Relaxed structures: amorphous Hf75Sc25 oxynitride with 8% N

A learned potential made each cell by melting and quenching, and DFT then relaxed it at 0 K.

A cell of the glass, with its volume free (Hf27N5O60Sc9), relaxed in r2SCAN+rVV10:
101
Lattice="10.7871 0 0 0 10.7871 0 0 0 10.7871" pbc="T T T"
O 9.246 2.457 0.17
Hf 2.461 3.818 0.295
N 3.708 7.689 0.327
Hf 5.817 3.73 0.575
O 0.153 7.899 0.71
Hf 1.932 6.912 0.892
O 2.01 10.092 1.059
Hf 5.63 7.36 1.248
O 1.248 2.473 1.268
N 3.929 3.009 1.43
O 10.159 0.048 1.542
O 6.813 2.357 1.566
O 5.4 5.427 1.69
Sc 9.262 6.834 1.726
Hf 2.865 1.136 1.844
O 9.96 4.955 1.82
O 4.779 0.339 1.883
O 2.375 5.2 1.932
Hf 10.202 3.035 2.002
O 7.35 7.132 2.343
Hf 0.558 9.428 2.354
O 5.149 8.504 2.829
O 1.738 7.637 2.865
O 9.637 8.54 2.896
Hf 4.023 4.548 2.995
O 2.995 9.945 3.426
O 9.204 1.864 3.452
Hf 7.195 2.296 3.514
O 7.046 0.104 3.72
O 5.246 3.131 3.663
Hf 5.121 10.321 3.735
O 0.362 3.474 3.832
O 2.837 1.671 3.865
O 4.533 6.335 4.118
Sc 8.974 10.117 4.061
O 0.325 10.518 4.061
O 7.775 4.063 4.238
Hf 3.226 8.014 4.163
Sc 6.626 7.494 4.277
O 3.054 4.202 4.75
Hf 1.086 5.058 4.809
Sc 2.042 0.114 5.028
O 10.308 6.236 5.076
O 8.213 8.473 5.113
O 5.145 8.732 5.24
Sc 10.338 2.293 5.321
Hf 4.221 2.465 5.303
O 4.34 0.357 5.5
O 6.404 2.056 5.468
O 2.418 6.655 5.591
O 6.602 6.208 5.787
O 2.644 9.142 5.786
O 9.092 0.364 5.952
Hf 7.27 4.238 6.138
O 5.134 4.113 6.285
Hf 4.477 6.039 6.251
O 0.784 3.98 6.394
Hf 9.377 7.42 6.367
O 8.875 2.862 6.504
O 0.92 1.102 6.564
Hf 7.474 1.192 6.907
N 10.7 8.846 6.974
Hf 4.546 9.719 7.124
Sc 1.786 8.028 7.227
O 3.788 2.143 7.291
O 6.542 10.268 7.36
O 4.124 7.734 7.547
Hf 10.334 10.728 7.618
O 8.436 5.063 7.678
O 3.22 5.28 7.761
O 6.775 2.951 7.858
O 0.215 6.496 7.924
O 8.284 7.725 8.106
O 2.764 10.183 8.069
Hf 1.189 4.741 8.227
O 5.676 5.623 8.199
Hf 4.695 3.622 8.358
Sc 2.19 1.342 8.531
O 8.752 1.193 8.554
Hf 8.696 3.238 9.003
O 10.55 3.73 9.037
O 2.448 3.239 9.133
Hf 7.487 6.133 9.097
Sc 7.067 9.294 9.226
O 0.485 0.639 9.288
Sc 4.158 6.568 9.3
O 9.466 9.601 9.331
Hf 10.352 7.827 9.424
O 1.648 8.204 9.362
N 5.011 9.86 9.453
O 5.467 2.391 9.854
O 6.246 7.44 10.117
Hf 3.021 9.605 10.109
O 7.417 4.404 10.195
O 4.322 4.712 10.159
O 1.709 5.591 10.168
O 3.248 0.893 10.43
O 8.961 6.74 10.443
Hf 9.332 0.455 10.624
N 7.381 10.592 10.748
Hf 5.536 0.613 10.781

A cell of the glass, with its volume free (Hf27N5O60Sc9), relaxed in r2SCAN+rVV10:
101
Lattice="10.6711 0 0 0 10.6711 0 0 0 10.6711" pbc="T T T"
O 4.479 5.797 0.11
Hf 8.657 10.479 0.231
O 1.875 10.124 0.325
O 9.753 4.149 0.422
N 7.775 6.135 0.424
O 2.65 7.777 0.635
O 1.922 5.14 0.935
O 0.999 2.312 0.952
O 10.327 7.364 0.989
O 7.844 8.752 1.129
O 3.952 1.6 1.217
O 9.105 1.519 1.344
O 6.863 0.406 1.366
O 10.239 10.075 1.507
O 6.89 3.397 1.714
Hf 1.065 8.675 1.664
Hf 3.614 6.386 1.849
Hf 0.373 4.22 1.961
Hf 8.58 7.038 2.173
Hf 0.15 1.129 2.447
Hf 6.421 9.45 2.514
O 4.47 9.879 2.498
Sc 7.787 1.855 2.802
O 3.945 4.642 2.824
O 5.124 7.438 2.816
O 9.839 5.566 2.946
Sc 3.545 0.926 3.036
O 2.284 7.446 3.043
O 1.63 10.199 3.164
Hf 5.87 4.179 3.313
O 7.317 5.687 3.389
N 9.946 2.897 3.499
O 10.484 8.145 3.504
O 1.925 2.099 3.63
O 1.48 4.794 3.608
O 7.592 8.214 3.635
O 4.715 2.413 3.886
O 6.862 0.249 3.965
Sc 3.561 8.755 3.962
O 9.783 0.378 4.216
Sc 0.928 6.519 4.339
O 7.275 3.139 4.374
Hf 2.912 3.691 4.444
Hf 8.818 4.602 4.543
Hf 6.284 7.007 4.847
Hf 0.349 9.524 4.814
O 3.958 0.009 4.991
O 5.254 5.182 5.05
O 4.442 7.688 5.321
Hf 10.51 2.089 5.443
O 9.971 6.183 5.497
O 2.038 8.645 5.528
Sc 7.962 10.172 5.521
Hf 5.271 1.603 5.792
O 2.019 5.853 5.972
O 1.481 3.175 6.078
O 4.061 3.254 6.097
O 7.532 5.723 6.059
O 1.006 0.415 6.168
O 9.609 3.69 6.178
N 7.065 8.468 6.179
O 9.781 9.095 6.421
Hf 2.843 10.253 6.709
O 6.54 0.268 6.83
O 9.192 1.021 6.81
Hf 8.692 7.253 6.894
O 6.473 2.773 7.004
Sc 0.302 5.086 7.029
Hf 3.502 6.868 6.992
Sc 5.811 4.694 7.103
O 3.84 1.211 7.293
O 4.068 8.934 7.609
Hf 2.775 2.964 7.686
O 5.412 6.729 7.671
O 3.721 4.871 7.869
Hf 6.18 9.082 7.998
Hf 10.576 10.517 8.112
Hf 7.68 1.672 8.218
N 10.03 6.404 8.245
O 1.689 9.593 8.291
O 1.285 1.543 8.718
O 1.198 4.207 8.681
N 7.639 7.757 8.715
O 8.779 3.351 8.835
O 2.609 7.014 8.815
O 6.524 4.804 9.055
O 7.073 10.558 9.308
O 9.496 1.037 9.416
O 9.81 9.257 9.533
O 3.988 0.166 9.663
Sc 10.507 2.891 9.654
O 3.298 3.096 9.683
Hf 3.143 8.909 9.692
Hf 2.787 5.167 9.762
Hf 6.185 6.638 9.775
Hf 9.294 7.275 9.842
O 6.668 2.348 9.879
O 5.156 8.428 9.879
Hf 2.527 1.33 10.491
Hf 7.731 4.035 10.527
Sc 5.535 0.99 10.651

A cell of the glass, with its volume free (Hf26N5O58Sc9), relaxed in r2SCAN+rVV10:
98
Lattice="10.5602 0 0 0 10.5602 0 0 0 10.5602" pbc="T T T"
O 6.856 9.865 0.275
O 1.61 0.615 0.364
O 3.501 5.135 0.373
O 3.84 7.883 0.419
Hf 2.82 9.61 0.538
O 1.288 3.243 0.582
O 6.492 7.176 0.589
N 7.008 1.86 1.122
O 9.708 1.255 1.152
O 1.321 8.107 1.157
Hf 3.148 3.347 1.331
O 4.31 0.239 1.373
Sc 5.936 5.396 1.37
O 9.551 9.113 1.395
O 7.63 4.299 1.619
Sc 8.247 7.509 1.56
Hf 2.785 6.626 1.696
Hf 8.09 0.174 1.774
Hf 0.821 0.995 2.304
O 5.003 3.8 2.43
O 4.55 6.458 2.603
O 9.789 6.741 2.586
N 2.075 9.925 2.684
O 2.45 4.788 2.789
O 2.558 2.096 2.929
O 7.077 9.188 2.95
Hf 6.924 2.92 3.117
O 7.168 6.38 3.135
Hf 0.347 8.499 3.148
Hf 3.756 0.416 3.233
O 0.028 2.436 3.478
N 7.924 1.142 3.647
O 2.057 7.381 3.62
Sc 5.784 7.703 3.64
O 5.448 1.339 3.691
O 10.309 10.437 3.722
Hf 1.261 3.802 4.202
O 8.472 3.852 4.181
Sc 4.344 4.704 4.185
Hf 8.822 5.788 4.194
O 4.501 9.363 4.284
Hf 6.602 10.442 4.647
O 0.258 5.388 4.767
Hf 9.506 1.4 4.931
O 5.935 3.66 4.919
O 9.728 7.844 4.862
O 4.503 6.573 5.099
O 2.949 3.719 5.322
Hf 3.062 8.112 5.322
O 6.55 8.139 5.517
O 0.535 2.901 5.931
O 1.26 8.875 5.867
O 8.243 10.229 5.883
O 8.564 6.188 6.243
O 5.787 0.87 6.292
Hf 0.281 6.778 6.284
O 8.181 2.179 6.463
Sc 8.233 8.302 6.539
O 2.247 6.702 6.687
Hf 6.284 3.039 6.812
O 10.171 0.734 6.862
Hf 5.471 6.883 6.908
N 2.564 0.731 7.116
Hf 2.378 2.832 7.121
N 4.167 8.593 7.085
O 5.426 4.883 7.224
Hf 4.431 0.023 7.513
Sc 9.697 3.243 7.481
Hf 1 10.041 7.468
O 4.387 2.702 7.704
O 10.455 5.2 7.662
O 9.966 7.887 7.825
Hf 8.246 0.545 7.918
O 7.801 4.139 8.031
O 7.07 7.149 8.163
O 7.074 9.531 8.205
O 2.601 4.586 8.359
O 0.862 2.759 8.519
Hf 8.706 5.927 8.503
Sc 2.757 7.218 8.611
O 6.546 1.669 8.763
O 4.647 6.632 8.843
Hf 4.474 4.412 9.034
O 8.979 2.055 9.114
O 1.846 9.043 9.145
O 10.054 10.21 9.135
O 4.519 10.038 9.494
Sc 0.931 4.619 9.617
O 1.178 6.598 9.743
Hf 5.982 8.38 9.681
Sc 0.161 1.572 10.002
O 9.446 4.554 9.955
O 6.208 4.549 10.081
Hf 10.533 8.349 10.09
O 8.949 7.171 10.191
Hf 7.809 3.376 10.329
O 4.244 2.625 10.358
Hf 5.616 1.055 10.488

A cell of the glass, with its volume free (Hf27N5O60Sc9), relaxed in r2SCAN+rVV10:
101
Lattice="10.6896 0 0 0 10.6896 0 0 0 10.6896" pbc="T T T"
O 2.42 0.422 0.1
O 0.68 4.114 0.104
N 4.467 8.966 0.064
Sc 4.196 4.711 0.243
O 7.94 0.291 0.53
O 5.354 6.473 0.512
O 2.657 5.948 0.588
O 10.641 1.483 0.74
O 10.634 6.501 0.806
O 9.853 9.065 0.812
O 5.15 0.98 0.889
O 8.351 3.592 1.231
O 2.036 8.597 1.156
Sc 3.71 10.419 1.452
Sc 6.933 5.204 1.567
Hf 3.84 7.403 1.589
O 2.52 3.22 1.715
Hf 1.099 4.915 1.932
Hf 8.078 9.414 1.924
O 8.047 7.155 1.998
Hf 9.411 2.262 2.232
Sc 4.5 2.395 2.244
O 5.079 4.334 2.174
Hf 0.362 8.063 2.155
O 3.868 9.025 2.93
O 3.079 0.923 2.955
N 0.182 3.401 3.004
O 8.899 0.301 3.077
O 2.574 5.991 3.094
O 5.164 6.822 3.147
O 6.523 9.819 3.061
O 10.684 6.33 3.328
O 9.414 8.632 3.413
O 7.616 5.086 3.571
O 5.51 1.604 3.766
Hf 1.693 2.296 3.757
O 0.814 0.5 3.936
O 8.11 2.491 3.878
O 1.194 8.56 4.042
Hf 4.373 5.215 4.093
Hf 8.629 6.702 4.139
O 3.484 3.296 4.168
Sc 5.473 8.507 4.238
Hf 7.197 0.685 4.309
Sc 2.682 9.963 4.301
Hf 10.182 9.976 4.805
Hf 1.546 6.56 4.924
O 7.21 7.787 5.066
Hf 7.689 3.822 5.316
O 5.677 4.193 5.309
Hf 4.703 2.351 5.512
O 3.855 8.683 5.462
O 0.526 5.072 5.69
N 3.366 5.876 5.695
O 6.135 10.012 5.711
O 8.577 0.11 5.774
O 3.528 0.58 5.757
O 1.413 2.432 5.828
O 8.591 5.549 5.894
O 6.687 1.95 6.069
O 9.567 8.373 6.123
O 0.818 10.28 6.44
O 9.217 2.799 6.501
O 1.517 7.532 6.683
Hf 7.578 8.944 6.875
Hf 4.514 9.733 7.033
Hf 0.307 3.716 7.064
Hf 2.013 1.052 7.203
O 3.982 2.551 7.353
Hf 8.127 1.377 7.545
Hf 3.071 6.315 7.619
Hf 0.152 8.559 7.749
O 7.167 3.988 7.928
Sc 8.334 5.748 7.887
O 7 7.233 7.891
O 1.727 4.913 8.164
O 3.998 8.062 8.214
O 8.81 10.155 8.207
N 6.104 9.575 8.334
O 3.212 10.556 8.324
O 1.14 2.23 8.547
O 9.844 4.528 8.621
Hf 5.307 3.354 8.674
O 4.613 5.474 8.783
N 9.749 7.164 8.828
O 6.432 1.564 8.897
O 1.693 7.47 9.142
O 9.072 1.927 9.19
O 0.666 9.937 9.165
Hf 5.634 7.595 9.42
Hf 0.575 5.771 9.577
Hf 2.537 9.231 9.779
O 3.591 3.078 9.946
Sc 8.133 3.585 9.92
Sc 9.761 0.223 10.088
O 7.867 5.671 10.236
Hf 6.219 10.612 10.166
O 6.098 3.818 10.495
Hf 1.761 2.329 10.557
Hf 8.818 7.34 10.626
O 7.214 8.629 10.629

A cell of the glass, with its volume free (Hf26N5O58Sc9), relaxed in r2SCAN+rVV10:
98
Lattice="10.6363 0 0 0 10.6363 0 0 0 10.6363" pbc="T T T"
N 10.355 3.265 0.024
O 9.225 6.332 0.042
N 8.018 1.924 0.328
O 6.997 4.592 0.364
Hf 4.745 8.412 0.426
O 3.912 6.242 0.535
O 5.221 1.52 0.673
O 2.568 2.969 0.689
Sc 8.011 8.158 0.707
Sc 0.33 7.077 1.043
O 3.585 9.927 1.222
Hf 9.942 1.344 1.308
Hf 9.126 4.571 1.267
O 6.58 9.677 1.344
Sc 3.159 4.667 1.445
Hf 3.369 1.238 1.454
Hf 6.486 2.86 1.536
O 1.698 8.372 1.493
O 1.165 0.407 1.69
Sc 6.002 5.972 1.667
O 9.742 8.448 2.052
O 4.956 4.159 2.243
O 5.022 7.641 2.334
O 7.704 6.687 2.356
N 10.352 5.722 2.529
O 10.177 2.872 2.646
O 8.836 0.481 2.732
O 7.865 3.842 2.729
O 6.608 1.682 3.166
O 2.429 4.396 3.193
Sc 1.115 9.426 3.152
Hf 6.911 10.283 3.247
O 3.686 1.811 3.403
Hf 9.147 7.231 3.597
Hf 0.527 4.31 3.825
O 2.277 8.015 4.019
O 4.978 9.915 3.968
Hf 8.505 2.308 4.148
Hf 4.269 7.923 4.094
Sc 4.017 3.796 4.294
O 7.895 8.776 4.333
O 4.282 5.853 4.526
O 10.556 8.561 4.669
O 2.032 0.028 4.779
O 10.079 1.219 4.911
O 9.529 3.975 4.974
O 7.599 0.535 5.112
Hf 3.965 0.644 5.114
O 1.48 3.114 5.336
O 1.009 5.742 5.291
O 8.658 6.458 5.449
O 5.72 7.603 5.41
Sc 9.284 10.028 5.431
O 5.109 2.251 5.754
Hf 1.427 7.584 5.902
O 7.673 2.895 6.044
Hf 1.043 1.269 6.141
O 3.633 4.226 6.296
O 3.4 8.217 6.293
Hf 7.357 7.638 6.456
Hf 8.477 4.709 6.555
Hf 4.599 6.081 6.561
O 5.249 10.417 6.63
O 6.563 5.465 6.707
Hf 6.691 1.274 6.78
O 2.961 1.314 6.941
Hf 1.52 4.38 6.908
O 0.018 10.471 7.033
O 8.278 9.295 7.068
O 2.433 6.223 7.368
O 0.11 7.923 7.441
O 10.33 5.043 7.564
Sc 4.19 2.833 7.702
O 0.322 2.513 7.842
O 5.627 7.536 7.892
Hf 4.404 9.086 7.92
O 8.256 6.711 8.178
O 8.15 0.92 8.312
O 5.75 1.819 8.545
O 2.518 3.715 8.625
O 8.021 4.082 8.555
O 4.785 5.144 8.592
Hf 9.622 9.783 8.607
Hf 10.241 6.585 8.835
Hf 9.083 2.549 9.16
Hf 6.664 5.708 9.16
Sc 3.019 6.245 9.354
N 3.136 8.379 9.484
O 5.364 9.758 9.548
Hf 1.411 2.407 9.694
O 10.502 0.682 9.874
O 0.06 8.543 9.919
Hf 6.713 0.511 10.047
O 2.579 0.793 9.987
O 8.141 9.623 9.963
O 1.175 5.991 10.073
Hf 1.811 9.612 10.546
N 6.373 7.16 10.587

A cell of the glass, with its volume free (Hf27N6O57Sc8), relaxed in r2SCAN+rVV10:
98
Lattice="10.6551 0 0 0 10.6551 0 0 0 10.6551" pbc="T T T"
O 7.208 6.767 0.092
Sc 1.326 10.594 0.075
N 3.196 7.343 0.401
O 5.577 9.317 0.541
O 7.552 1.396 0.641
Hf 3.17 3.598 0.745
O 7.241 4.181 0.877
Hf 9.75 8.601 0.898
Hf 1.528 6.302 1.094
O 4.762 2.285 1.206
O 10.106 6.612 1.17
Hf 9.463 2.029 1.405
O 2.802 10.477 1.4
Hf 6.008 5.785 1.494
Hf 3.991 8.776 1.661
Sc 7.031 10.329 1.763
O 2.047 4.589 2.162
N 0.326 9.59 2.192
O 0.695 1.908 2.316
O 4.545 4.517 2.405
O 8.26 8.774 2.371
O 9.276 3.602 2.63
O 4.832 7.074 2.586
O 8.691 0.753 2.886
O 2.207 7.015 2.942
N 7.252 6.084 3.048
O 5.677 9.343 3.113
Hf 1.682 0.38 3.176
Sc 5.097 2.722 3.228
O 6.108 0.999 3.291
O 3.173 9.492 3.657
Hf 3.312 5.474 3.784
O 3.531 1.46 3.942
Sc 0.294 3.328 3.921
Hf 9.577 9.157 3.895
Hf 8.311 4.714 4.049
Hf 6.328 7.65 4.057
O 6.832 3.31 4.152
O 10.199 5.157 4.411
O 10.644 7.593 4.444
Hf 7.778 1.463 4.562
Hf 1.801 8.326 4.595
Hf 4.805 10.529 4.553
O 1.913 4.303 4.803
O 0.718 10.094 4.766
O 1.179 1.777 5.049
O 4.378 3.84 4.961
O 5.097 6.362 5.096
O 7.945 8.276 5.061
N 9.334 2.674 5.327
O 9.014 10.533 5.257
O 2.605 6.626 5.455
O 5.102 8.797 5.65
O 6.426 0.337 5.7
Sc 2.863 2.66 5.665
Sc 0.666 5.792 5.818
O 7.802 5.175 6.105
Hf 5.733 4.745 6.168
Hf 10.333 1.047 6.296
O 2.444 8.94 6.489
O 4.045 1.154 6.724
Sc 7.936 9.464 6.746
O 6.477 3.03 6.802
Hf 4.007 7.524 6.781
O 10.591 7.375 7.019
O 8.259 1.191 7.063
O 10.357 4.599 7.196
Hf 8.516 3.316 7.318
O 4.549 5.498 7.541
Hf 6.055 1.208 7.569
O 2.11 3.021 7.621
Sc 9.016 6.287 7.695
O 9.953 10.078 7.772
O 7.813 7.807 7.998
Hf 1.067 8.639 8.085
O 10.171 2.203 8.172
O 2.401 7.078 8.195
N 6.858 10.224 8.448
Hf 3.004 1.514 8.548
O 4.925 7.794 8.635
O 8.065 4.788 8.787
O 2.025 10.464 8.779
O 7.467 2.265 8.985
Hf 0.572 3.965 9.009
Hf 8.692 0.559 9.158
O 4.866 1.894 9.154
O 10.283 5.847 9.369
Hf 3.684 6.147 9.458
Hf 6.613 8.497 9.531
O 0.549 8.706 10.083
N 2.113 4.931 10.161
O 2.176 2.151 10.312
O 4.824 4.594 10.445
Hf 6.198 2.777 10.529
O 8.285 9.526 10.484
O 10.154 0.745 10.613
O 9.959 3.554 10.622
Hf 8.812 5.295 10.648
